Relaxed structures: amorphous SiO2/HfO2 with an oxide layer of 75% Pa and 25% Zr

Each slab has the added oxide between SiO2 below and HfO2 above. Learned potentials melted, quenched and relaxed it. DFT then relaxed only its middle, for up to 12 steps.

A slab (Hf24O115Pa6Si24Zr2), relaxed in r2SCAN:
171
Lattice="10.5 0 0 0 10.5 0 0 0 30" pbc="T T F"
O 7.79 6.24 5.391
O 4.939 6.402 5.443
O 10.41 6.859 5.381
O 6.233 4.165 5.616
O 9.533 4.225 5.721
O 2.525 7.428 5.766
O 0.733 9.463 5.752
O 2.498 0.951 5.931
Si 6.339 5.727 5.946
O 10.414 1.648 6.037
O 7.831 2.153 6.013
Si 9.263 5.832 5.974
Si 0.988 7.881 6.101
O 5.089 1.95 6.175
Si 1.001 0.464 6.379
Si 9.294 2.764 6.447
Si 6.422 2.822 6.484
Si 3.802 6.824 6.558
Si 3.625 1.691 6.843
O 2.949 3.075 7.329
O 4.55 7.909 7.523
O 3.467 5.588 7.591
O 6.349 5.993 7.553
O 9.305 6.053 7.598
O 0.857 7.606 7.704
O 1.061 4.887 7.941
O 0.977 0.293 7.985
O 7.126 8.416 8.028
O 3.947 0.714 8.076
O 9.174 3.035 8.07
O 6.599 3.22 8.07
Si 2.572 4.368 8.204
Si 0.24 6.236 8.334
Si 5.906 7.375 8.258
O 9.079 9.995 8.716
O 6.504 0.295 8.821
Si 7.905 3.385 9.048
Si 7.565 9.588 9.047
Si 0.058 10.389 9.207
Si 4.956 0.681 9.347
O 2.87 4.009 9.735
O 7.973 4.832 9.847
O 5.627 7.161 9.83
O 0.285 6.397 9.927
O 0.806 9.227 10.025
O 10.45 1.168 10.151
O 4.605 2.037 10.199
O 7.966 2.3 10.277
O 4.59 9.963 10.345
O 7.481 8.905 10.55
Si 3.379 2.929 10.852
Si 6.449 7.768 11.067
O 2.094 2.018 11.311
Si 8.069 5.204 11.445
Si 0.614 1.453 11.59
Si 0.401 6.329 11.552
Si 1.201 9.088 11.578
O 2.77 8.757 11.732
Si 4.194 9.507 11.844
Si 8.319 2.413 11.875
O 7.103 6.493 11.853
O 9.52 5.617 11.975
O 1.688 5.603 12.136
O 9.945 2.382 12.243
O 3.841 3.712 12.157
O 0.362 7.85 12.173
O 5.435 8.411 12.184
O 7.69 3.874 12.265
O 0.789 10.479 12.34
O 7.654 1.259 12.769
O 4.152 0.102 12.99
Zr 2.979 4.914 13.506
O 3.799 6.852 13.716
O 5.305 4.77 14.026
O 1.56 3.711 14.241
Pa 5.636 7.077 14.377
O 9.363 10.204 14.61
O 1.809 1.044 14.71
O 5.573 2.07 14.781
Pa 7.676 0.825 14.879
O 7.628 3.401 14.917
Si 6.007 3.646 14.958
O 5.995 9.889 14.981
Pa 3.924 0.525 15.13
Hf 0.741 9.845 15.287
O 7.222 7.468 15.434
O 2.681 9.187 15.357
O 2.83 5.421 15.847
Pa 1.166 2.834 16.037
O 0.399 7.936 16.08
O 3.335 2.587 16.158
O 4.763 7.71 16.169
O 10.233 4.375 16.31
O 9.225 1.962 16.399
O 5.831 4.266 16.446
Hf 8.407 3.836 16.773
O 7.628 0.03 16.917
O 0.711 0.438 16.897
Pa 2.566 7.309 16.887
Hf 6.234 8.948 17.06
O 4.521 10.487 17.112
Hf 3.927 4.244 17.386
Zr 9.618 7.241 17.629
O 8.348 5.576 17.807
Hf 9.455 0.485 17.976
O 1.917 3.582 18.13
O 3.862 6.114 18.175
O 7.638 8.113 18.226
O 0.959 6.738 18.403
O 2.34 8.809 18.402
O 9.874 9.091 18.379
O 8.216 3.187 18.692
O 4.992 3.454 18.736
O 5.054 8.576 18.702
Hf 3.822 10.252 19.105
O 10.381 1.665 19.372
O 8.267 0.278 19.716
O 2.8 1.393 19.67
Hf 8.235 5.089 19.803
O 9.301 6.781 19.833
O 5.357 0.7 19.863
Hf 1.503 2.859 19.974
Hf 8.395 8.675 20.125
O 6.515 5.917 20.206
Hf 1.441 7.931 20.153
Pa 4.82 7.123 20.273
Hf 8.54 2.131 20.416
Hf 4.837 2.494 20.372
O 2.871 6.563 20.555
O 9.896 3.81 20.736
O 3.172 9.08 20.746
O 6.812 3.327 20.822
O 3.14 3.676 20.856
O 6.565 8.702 20.882
O 10.312 9.002 20.881
O 1.392 2.458 22.461
O 4.89 2.457 22.461
O 8.391 2.458 22.462
O 1.389 7.708 22.462
O 4.891 7.708 22.464
O 8.391 7.708 22.464
O 1.394 4.983 22.654
O 4.891 4.982 22.657
O 8.392 4.981 22.661
O 1.392 10.233 22.657
O 4.893 10.232 22.657
O 8.391 10.232 22.662
Hf 3.142 3.869 22.946
Hf 6.64 3.869 22.946
Hf 10.143 3.869 22.945
Hf 3.141 9.12 22.946
Hf 10.142 9.118 22.949
Hf 6.641 9.119 22.951
Hf 1.393 1.205 24.044
Hf 4.892 1.204 24.044
Hf 8.391 1.204 24.046
Hf 1.393 6.453 24.044
Hf 4.891 6.454 24.047
Hf 8.393 6.453 24.047
O 3.141 2.497 24.417
O 6.637 2.496 24.416
O 10.142 2.495 24.415
O 3.138 7.747 24.416
O 6.641 7.746 24.422
O 10.142 7.743 24.419
O 3.143 0.057 24.471
O 6.641 0.056 24.475
O 10.142 0.056 24.471
O 3.142 5.306 24.473
O 6.64 5.307 24.471
O 10.145 5.304 24.47

A slab (Hf24O115Pa6Si24Zr2), relaxed in r2SCAN:
171
Lattice="10.5 0 0 0 10.5 0 0 0 30" pbc="T T F"
O 8.519 3.264 5.529
O 7.074 5.351 5.458
O 4.987 6.878 5.618
O 9.658 9.838 5.65
O 0.181 1.954 5.798
O 0.359 4.674 5.81
O 10.15 7.222 5.821
O 5.812 2.971 5.896
O 3.707 4.437 5.933
O 2.232 6.563 5.888
O 7.643 7.976 5.899
Si 7.146 3.866 6.127
Si 6.57 6.749 6.109
Si 9.993 3.36 6.221
Si 3.713 6.039 6.281
Si 9.18 8.419 6.325
Si 0.029 0.477 6.449
Si 0.732 6.16 6.39
O 3.584 1.677 6.541
Si 4.358 3.107 6.63
O 1.559 10.446 6.658
Si 2.772 0.63 7.5
O 6.54 6.491 7.697
O 9.819 3.483 7.832
O 7.267 3.893 7.751
O 9.779 0.637 7.894
O 3.912 6.239 7.885
O 9.44 8.628 7.944
O 0.684 6.24 8.02
O 3.672 9.899 8.101
O 4.418 3.445 8.2
O 2.139 1.494 8.728
Si 8.556 4.02 8.706
Si 5.299 6.483 8.709
O 8.817 5.601 9.029
Si 9.726 9.904 8.97
O 5.297 8.003 9.264
Si 10.379 5.932 9.377
Si 4.335 9.28 9.452
Si 4.457 3.853 9.728
O 5.314 5.249 9.748
O 0.585 10.238 9.902
O 8.544 9.667 10.047
O 0.509 4.641 10.1
Si 1.613 1 10.19
O 8.087 3.539 10.209
O 5.167 10.451 10.208
O 3.008 4.047 10.42
O 3.109 8.708 10.361
O 5.049 2.565 10.495
O 10.427 7.039 10.561
O 0.893 2.276 10.858
Si 1.51 3.779 11.005
O 2.963 0.861 11.134
Si 4.592 1.148 11.161
Si 8.179 9.339 11.597
Si 7.721 4.245 11.669
Si 3.258 8.116 11.848
O 6.739 8.598 11.78
O 8.649 5.577 11.92
O 3.742 6.556 11.859
O 6.177 4.691 12.002
Si 9.695 6.799 12.008
O 9.166 8.279 12.343
O 8.256 0.246 12.362
O 5.287 1.246 12.618
O 1.587 4.197 12.559
O 1.835 8.262 12.604
O 4.337 8.955 12.713
O 8.021 3.112 12.776
Si 5.839 8.502 13.138
Pa 4.564 5.233 13.287
O 0.16 6.414 13.307
Zr 7.165 1.462 13.389
O 5.718 7.009 13.806
Si 1.425 7.328 13.844
O 6.453 9.572 14.179
O 0.013 2.308 14.283
O 2.647 6.344 14.348
O 5.737 4.332 14.646
Pa 0.97 4.028 14.664
O 2.978 3.481 14.816
O 7.991 1.325 15.231
O 1.092 8.067 15.225
O 1.944 0.979 15.709
O 9.182 9.437 15.71
O 8.324 6.428 15.808
Hf 7.188 9.922 16.005
Pa 10.205 0.992 16.055
O 5.551 0.973 16.161
O 0.948 5.573 16.3
Pa 3.545 1.944 16.434
Pa 6.406 5.437 16.441
O 4.391 5.968 16.418
Zr 2.651 7.091 16.551
O 0.146 3.101 16.716
O 7.653 3.873 16.732
Pa 9.751 7.497 16.756
O 3.705 8.678 17.057
O 5.112 3.33 17.312
O 7.05 8.426 17.254
Hf 6.875 2.163 17.45
O 8.069 0.498 17.626
O 2.68 3.551 17.567
O 1.091 7.961 17.709
O 0.288 0.324 17.808
Hf 0.806 4.36 18.22
O 2.968 0.81 18.431
O 9.765 5.816 18.439
O 5.861 5.545 18.634
O 2.473 5.809 18.589
O 5.782 0.37 18.683
O 9.356 8.679 18.655
Hf 4.112 4.433 18.832
Hf 4.131 9.599 18.784
Hf 7.421 9.418 19.144
Hf 0.729 9.397 19.237
O 6.91 2.727 19.303
O 1.212 3.044 19.626
O 5.545 8.378 19.554
O 2.66 8.604 19.701
O 4.157 2.893 20.1
Hf 2.407 1.635 20.3
Hf 9.389 6.581 20.326
Hf 5.871 1.495 20.406
Hf 6.123 6.611 20.37
Hf 2.182 6.778 20.427
O 7.782 7.844 20.39
O 0.434 7.914 20.58
O 0.963 0.243 20.688
O 7.421 0.157 20.746
O 4.128 5.725 20.672
O 4.137 0.282 20.778
O 0.677 5.442 20.756
O 7.72 5.41 20.826
O 2.417 1.413 22.459
O 5.922 1.409 22.459
O 9.42 1.412 22.462
O 2.417 6.663 22.461
O 5.921 6.66 22.456
O 9.422 6.661 22.456
O 5.92 4.132 22.649
O 2.42 4.134 22.655
O 9.421 4.133 22.658
O 2.419 9.385 22.658
O 5.921 9.382 22.652
O 9.419 9.384 22.653
Hf 0.668 -0.001 22.945
Hf 7.67 -0.001 22.943
Hf 0.671 5.249 22.944
Hf 4.17 5.248 22.94
Hf 7.671 5.247 22.939
Hf 4.171 10.497 22.941
Hf 2.42 2.661 24.044
Hf 5.92 2.662 24.042
Hf 9.419 2.661 24.048
Hf 2.419 7.912 24.046
Hf 5.921 7.91 24.042
Hf 9.419 7.91 24.042
O 0.67 1.367 24.419
O 4.169 1.365 24.413
O 7.67 1.367 24.418
O 0.668 6.616 24.419
O 4.172 6.614 24.414
O 7.671 6.616 24.412
O 0.67 3.809 24.472
O 4.171 3.807 24.467
O 7.666 3.809 24.469
O 0.667 9.059 24.47
O 4.171 9.056 24.468
O 7.669 9.058 24.469

A slab (Hf24O115Pa6Si24Zr2), relaxed in r2SCAN:
171
Lattice="10.5 0 0 0 10.5 0 0 0 30" pbc="T T F"
O 1.726 0.815 5.46
O 8.563 4.352 5.513
O 8.873 7.211 5.593
O 9.904 9.843 5.581
O 4.494 1.259 5.658
O 7.326 1.817 5.784
O 9.898 2.016 5.818
O 2.766 3.223 5.841
Si 0.227 0.651 6.122
O 5.592 3.574 6.065
O 6.58 5.995 6.122
Si 2.967 1.622 6.152
Si 8.563 2.838 6.199
Si 8.208 5.837 6.169
Si 5.797 2.002 6.326
O 1.761 5.754 6.346
Si 9.53 8.482 6.408
Si 2.728 4.519 6.795
Si 5.654 4.928 6.93
O 0.451 7.987 6.962
O 4.114 5.325 7.056
Si 1.43 6.865 7.497
O 8.553 8.902 7.622
O 0.432 0.506 7.738
O 2.876 1.287 7.746
O 8.64 5.703 7.74
O 8.455 3.114 7.813
O 5.712 1.647 7.897
O 2.737 7.598 8.127
O 2.188 3.916 8.21
O 6.353 4.644 8.377
Si 7.969 4.474 8.587
Si 1.719 0.686 8.721
O 0.811 6.047 8.749
O 6.681 10.021 9.04
Si 8.082 9.222 9.119
Si 5.996 0.975 9.318
Si 1.645 4.825 9.42
O 2.293 9.802 9.373
Si 3.14 8.432 9.476
O 4.759 8.575 9.604
O 7.402 7.815 9.733
O 1.172 1.548 9.985
O 8.532 4.62 10.047
O 4.585 0.933 10.143
O 2.997 5.108 10.236
O 9.041 9.954 10.166
O 7.032 1.71 10.33
O 0.68 4.052 10.415
Si 5.946 7.784 10.443
O 5.282 6.297 10.614
O 2.859 7.573 10.875
Si 0.661 2.601 11.1
Si 3.723 6.197 11.152
O 9.491 2.562 11.432
Si 8.679 4.058 11.531
Pa 8.124 0.572 11.816
Si 4.372 1.011 11.76
O 6.187 8.268 11.992
O 7.187 3.952 12.085
O 3.022 0.375 12.316
O 4.521 2.546 12.288
O 5.62 0.125 12.395
O 1.414 2.484 12.485
O 9.564 5.048 12.455
O 3.895 5.639 12.652
Zr 5.395 4.176 12.863
O 8.65 9.574 13.059
Si 5.58 9.157 13.223
O 7.858 1.355 13.665
O 4.221 8.55 13.802
Pa 1.921 1.069 14.092
Si 9.78 5.036 14.064
O 10.362 0.669 14.199
O 1.642 9.367 14.313
O 10.083 3.498 14.466
O 6.46 9.531 14.543
O 6.159 3.817 14.603
O 0.301 6.195 14.604
Pa 2.377 7.593 14.689
O 8.413 5.487 14.837
Pa 8.615 10.431 15.075
O 3.838 0.845 15.161
O 5.965 6.279 15.2
Si 6.946 5.012 15.394
O 3.294 6.056 15.528
O 1.379 2.229 15.876
Si 10.424 2.996 16.018
O 7.056 0.726 16.391
Pa 5.063 10.233 16.393
O 9.333 1.83 16.489
O 8.833 8.104 16.475
O 1.16 7.791 16.583
O 3.587 8.443 16.608
Hf 10.132 6.488 16.692
O 10.475 4.456 16.752
Zr 4.838 6.764 16.767
O 7.133 4.627 16.908
O 6.089 8.396 16.884
O 3.945 0.19 18.153
Hf 7.946 1.449 18.223
O 9.018 10.074 18.235
O 3.423 6.287 18.321
O 8.774 6.349 18.401
Pa 7.662 8.356 18.4
O 8.855 3.223 18.545
O 0.834 6.336 18.491
O 6.059 6.428 18.527
Hf 2.104 8.108 18.474
O 3.542 3.053 18.56
O 1.307 10.021 18.572
O 6.448 10.23 18.61
O 6.387 2.824 18.688
O 1.057 2.951 18.725
Hf 2.354 1.337 18.938
Hf 7.468 4.655 18.888
Hf 2.286 4.641 18.974
O 3.758 8.374 19.716
Hf 10.237 10.041 19.982
O 9.014 1.236 20.052
Hf 4.951 2.94 20.109
Hf 10.085 3.015 20.122
Hf 10.074 6.464 20.137
Hf 4.79 6.577 20.113
O 9.025 8.293 20.116
Hf 5.013 10.127 20.075
O 3.654 1.236 20.428
O 3.678 4.817 20.39
O 8.935 4.799 20.432
O 1.042 8.154 20.386
O 6.188 4.757 20.521
O 6.195 8.268 20.492
O 0.992 1.205 20.554
O 0.991 4.788 20.558
O 6.151 1.257 20.659
O 5.076 3.005 22.211
O 10.327 3.005 22.205
O 5.074 6.507 22.211
O 10.325 6.506 22.206
O 5.073 10.006 22.212
O 10.324 10.004 22.206
O 2.355 3.006 22.404
O 7.603 3.006 22.408
O 2.353 6.505 22.405
O 7.601 6.508 22.409
O 2.352 10.006 22.405
O 7.601 10.007 22.408
Hf 1.241 1.256 22.689
Hf 6.49 1.257 22.697
Hf 1.242 4.754 22.689
Hf 6.492 4.756 22.695
Hf 1.24 8.255 22.689
Hf 6.488 8.257 22.698
Hf 3.827 3.004 23.795
Hf 9.079 3.005 23.793
Hf 3.825 6.504 23.795
Hf 9.078 6.506 23.792
Hf 3.824 10.005 23.796
Hf 9.077 10.005 23.793
O 2.68 1.256 24.218
O 5.121 1.255 24.168
O 7.932 1.257 24.221
O 10.372 1.256 24.16
O 2.681 4.755 24.219
O 5.122 4.755 24.165
O 7.933 4.758 24.22
O 10.373 4.753 24.16
O 2.679 8.255 24.217
O 5.12 8.255 24.17
O 7.932 8.258 24.221
O 10.372 8.256 24.163

A slab (Hf24O115Pa6Si24Zr2), relaxed in r2SCAN:
171
Lattice="10.5 0 0 0 10.5 0 0 0 29" pbc="T T F"
O 9.453 1.031 5.026
O 2.692 1.472 5.038
O 0.976 9.902 5.018
O 9.105 8.671 5.224
O 3.424 9.337 5.211
O 3.265 4.152 5.261
O 4.354 6.725 5.284
O 8.498 3.562 5.407
Si 9.963 10.041 5.537
Si 2.359 10.477 5.633
O 0.69 3.065 5.656
O 5.934 4.643 5.696
Si 9.647 2.476 5.821
Si 2.338 2.895 5.788
O 8.193 6.123 5.751
Si 4.397 5.188 5.899
Si 4.208 8.184 6.031
Si 7.524 4.675 6.136
O 5.645 8.907 6.309
Si 8.807 7.499 6.358
O 10.143 7.243 7.221
O 9.979 10.101 7.159
O 2.252 0.192 7.265
O 2.799 2.696 7.345
O 9.347 2.107 7.384
O 3.351 7.867 7.384
O 7.481 0.161 7.511
O 3.961 5.355 7.467
O 7.769 8.031 7.465
Si 6.704 9.219 7.494
O 7.533 4.379 7.722
Si 9.003 0.622 7.941
Si 2.952 1.328 8.209
Si 3.072 6.487 8.219
O 1.5 6.109 8.353
O 4.458 0.77 8.473
Si 0.306 7.149 8.628
O 6.005 9.194 8.944
O 0.467 8.613 9.307
Si 7.673 4.391 9.356
O 9.179 0.222 9.481
O 2.079 1.239 9.601
O 9.802 6.353 9.572
Si 5.149 10.368 9.643
O 3.494 6.484 9.816
O 9.183 3.957 9.892
O 6.697 3.261 9.966
O 7.373 5.894 9.986
Si 9.875 9.438 10.201
O 3.983 9.532 10.365
O 6.003 0.807 10.63
Si 10.103 5.102 10.574
O 1.158 4.988 10.794
O 8.78 8.382 10.775
Si 1.482 0.95 11.084
Si 8.153 6.868 11.077
Si 6.508 2.24 11.24
O 0.265 10.287 11.294
O 1.068 2.342 11.727
O 2.122 8.124 11.732
O 9.257 5.816 11.846
Pa 2.763 6.073 11.845
Si 3.286 9.28 11.775
O 2.53 0.194 12.101
O 7.899 2.031 12.072
O 7.053 7.189 12.209
O 5.44 2.841 12.269
O 3.362 4.259 12.391
O 4.323 8.767 12.876
O 1.209 5.333 13.29
Pa 1.531 3.198 13.646
O 10.38 7.738 13.595
Si 6.717 6.8 13.743
O 5.359 5.916 13.809
O 0.162 1.136 13.907
Pa 0.379 9.618 13.887
O 8.682 9.822 13.909
Zr 4.914 3.701 13.993
O 9.82 3.767 14.003
O 3.349 2.006 14.055
Pa 8.335 2.063 14.159
Hf 9.921 5.847 14.193
O 7.997 6.216 14.501
O 6.424 8.303 14.503
O 6.67 0.606 14.576
O 6.83 3.42 14.551
O 2.626 7.108 14.57
Zr 4.125 8.32 14.838
Si 7.344 9.671 14.805
O 2.539 9.832 14.909
O 3.165 4.42 14.965
O 1.401 2.605 15.769
Pa 3.2 1.036 15.973
O 0.353 5.998 15.95
O 10.449 9.61 16.041
O 4.797 9.836 16.116
O 9.079 2.083 16.214
O 4.686 2.475 16.249
Hf 2.594 5.861 16.163
O 7.805 9.569 16.408
O 4.368 6.925 16.465
Si 9.309 9.533 17.14
Pa 0.036 2.697 17.52
O 1.605 1.128 17.721
O 9.309 4.572 17.72
O 3.94 4.672 17.749
O 1.833 7.287 17.687
O 1.39 4.555 17.816
O 6.634 7.817 17.909
Hf 5.669 9.735 17.893
O 6.581 1.154 17.96
O 6.476 4.557 18.023
O 9.41 8.116 18.003
Hf 5.303 2.862 18.143
Hf 0.045 6.224 18.057
O 4.117 0.653 18.247
Hf 5.203 6.304 18.247
O 9.302 0.184 18.298
O 4.343 8.509 18.79
O 9.136 2.688 19.34
Hf 7.892 1.104 19.448
Hf 2.676 4.499 19.423
Hf 8.014 4.453 19.359
Hf 2.59 7.902 19.441
Hf 2.568 1.083 19.467
Hf 7.877 7.782 19.459
O 3.874 2.818 19.553
O 9.12 6.185 19.606
O 3.83 6.199 19.735
O 6.938 9.705 19.807
O 1.359 2.743 19.867
O 6.643 2.776 19.927
O 1.259 6.199 19.907
O 6.61 6.24 19.941
O 1.723 9.726 19.908
O 2.577 0.978 21.575
O 7.828 0.977 21.577
O 2.577 4.471 21.573
O 7.826 4.474 21.578
O 2.575 7.976 21.571
O 7.824 7.975 21.576
O 0.049 0.98 21.772
O 5.299 0.972 21.765
O 0.047 4.476 21.769
O 5.298 4.469 21.77
O 0.047 7.976 21.771
O 5.297 7.971 21.767
Hf 1.167 2.728 22.059
Hf 6.417 2.722 22.058
Hf 1.161 6.225 22.055
Hf 6.412 6.221 22.059
Hf 1.163 9.728 22.057
Hf 6.414 9.723 22.058
Hf 3.831 0.971 23.159
Hf 9.08 0.977 23.162
Hf 3.828 4.469 23.159
Hf 9.079 4.474 23.162
Hf 3.826 7.971 23.156
Hf 9.076 7.974 23.161
O 2.536 2.726 23.535
O 7.785 2.725 23.535
O 2.532 6.226 23.526
O 7.781 6.228 23.534
O 2.533 9.723 23.53
O 7.782 9.725 23.533
O 4.978 2.718 23.584
O 10.228 2.728 23.588
O 4.973 6.219 23.583
O 10.224 6.224 23.584
O 4.975 9.721 23.58
O 10.224 9.727 23.583

A slab (Hf24O115Pa6Si24Zr2), relaxed in r2SCAN:
171
Lattice="10.5 0 0 0 10.5 0 0 0 30" pbc="T T F"
O 9.097 1.572 5.413
O 8.231 4.339 5.501
O 7.171 6.848 5.503
O 8.261 9.441 5.558
O 0.413 10.182 5.802
Si 9.341 0.075 6.064
Si 8.939 3.014 6.204
O 5.529 4.785 6.173
Si 7.1 5.345 6.183
Si 7.196 8.347 6.19
O 5.653 8.899 6.208
O 3.192 10.084 6.154
O 5.599 0.946 6.387
O 2.897 3.779 6.626
O 10.487 3.394 6.715
Si 4.717 10.113 6.774
Si 1.708 10.411 6.785
O 1.726 1.472 7.224
O 7.702 2.66 7.228
Si 4.393 4.19 7.231
Si 1.526 3.075 7.289
Si 6.295 1.896 7.525
O 9.164 0.213 7.681
O 7.541 5.536 7.743
O 7.702 8.119 7.72
O 5.116 2.912 7.927
O 1.435 9.415 8.042
O 4.487 10.1 8.383
O 4.138 5.215 8.464
O 6.744 0.899 8.717
Si 7.386 6.855 8.686
O 1.603 3.578 8.823
Si 8.28 0.438 9.002
O 5.848 6.997 9.185
Si 1.647 9.221 9.635
O 9.056 1.65 9.717
Si 4.795 5.894 9.766
O 8.427 6.666 9.904
Si 4.318 10.165 9.981
O 8.161 9.768 10.108
O 1.136 0.153 10.232
O 1.134 7.787 10.205
O 3.165 9.071 10.181
Si 1.075 3.891 10.314
O 9.967 3.867 10.543
O 3.631 1.008 10.621
O 3.657 6.609 10.618
O 5.572 4.776 10.669
O 5.612 9.78 10.793
O 1.514 5.303 10.88
Si 9.052 2.603 10.993
Si 2.089 1.129 11.142
Si 2.108 6.776 11.085
O 1.763 2.706 11.16
O 7.534 3.077 11.302
Si 7.103 9.575 11.345
Si 8.309 6.823 11.518
Si 6.588 4.281 11.819
O 7.282 8.034 11.762
O 7.586 5.509 12.21
O 9.77 1.898 12.251
O 9.672 6.746 12.354
O 7.296 0.051 12.611
O 1.702 0.688 12.654
O 2.174 7.202 12.653
O 5.837 3.908 13.207
Si 0.262 1.129 13.299
Zr 9.493 5.454 13.919
O 9.931 10.399 13.882
O 0.824 5.078 14.038
O 8.245 3.756 14.284
O 8.023 8.266 14.268
O 0.683 2.257 14.421
Hf 7.982 10.283 14.437
Zr 1.999 6.71 14.527
Si 6.645 3.815 14.656
O 3.72 0.532 14.848
O 3.228 5.115 14.965
O 10.197 7.066 15.183
O 4.092 7.5 15.206
O 5.998 2.525 15.42
Pa 2.852 2.903 15.374
O 1.903 8.63 15.516
O 6.393 5.131 15.601
Si 8.834 7.849 15.56
O 8.449 1.338 15.684
O 6.359 9.907 15.905
Pa 4.097 9.534 16.043
Pa 9.789 2.707 16.251
O 9.098 9.276 16.337
O 9.254 4.768 16.408
Hf 4.543 5.899 16.466
O 1.419 3.498 16.553
O 7.898 7.128 16.625
O 0.888 0.815 16.65
O 4.245 3.878 16.766
O 3.436 1.641 17.134
Pa 0.709 9.27 17.14
Hf 5.469 2.344 17.381
Hf 7.771 5.399 17.663
O 2.979 6.553 17.669
O 5.416 8.162 17.711
O 2.683 9.674 17.836
O 7.325 3.27 17.907
Pa 7.168 9.21 17.966
O 5.779 5.699 18.113
O 5.514 0.359 18.312
O 10.369 2.485 18.305
Hf 1.809 1.458 18.528
O 0.088 7.408 18.466
O 8.33 0.189 18.607
O 0.515 10.366 18.999
O 7.679 7.072 19.119
O 5.17 3.248 19.179
O 1.994 3.485 19.263
O 8.824 4.798 19.464
Pa 2.28 7.029 19.608
Hf 5.604 6.883 19.785
O 3.369 1.358 19.951
Hf 7.122 3.332 20.015
Hf 10.425 3.536 19.998
O 3.898 8.335 20.003
O 3.82 5.55 20.219
Hf 9.526 7.09 20.173
Hf 4.796 10.44 20.155
Hf 9.521 0.312 20.282
Hf 3.607 3.523 20.332
O 8.795 2.238 20.361
O 6.23 8.882 20.403
O 9.028 8.907 20.499
O 0.739 1.708 20.645
O 0.676 5.443 20.574
O 1.045 8.308 20.646
O 6.143 1.552 20.682
O 6.393 5.169 20.664
O 2.456 3.473 22.218
O 7.706 3.467 22.224
O 2.456 6.971 22.222
O 7.705 6.972 22.223
O 2.454 10.47 22.217
O 7.706 10.477 22.224
O 5.178 3.471 22.416
O 10.428 3.473 22.415
O 5.179 6.971 22.417
O 10.427 6.972 22.416
O 5.178 10.473 22.413
O 10.427 10.471 22.413
Hf 1.042 1.722 22.699
Hf 6.296 1.722 22.709
Hf 1.044 5.223 22.704
Hf 6.293 5.221 22.706
Hf 1.043 8.722 22.703
Hf 6.293 8.723 22.704
Hf 3.706 3.47 23.805
Hf 8.959 3.471 23.808
Hf 3.707 6.97 23.806
Hf 8.958 6.971 23.807
Hf 3.706 10.47 23.802
Hf 8.959 10.471 23.807
O 2.412 1.722 24.172
O 4.854 1.719 24.231
O 7.663 1.725 24.186
O 10.107 1.72 24.228
O 2.412 5.222 24.18
O 4.854 5.22 24.231
O 7.663 5.223 24.179
O 10.105 5.221 24.23
O 2.413 8.726 24.177
O 4.853 8.721 24.228
O 7.663 8.725 24.177
O 10.105 8.722 24.23
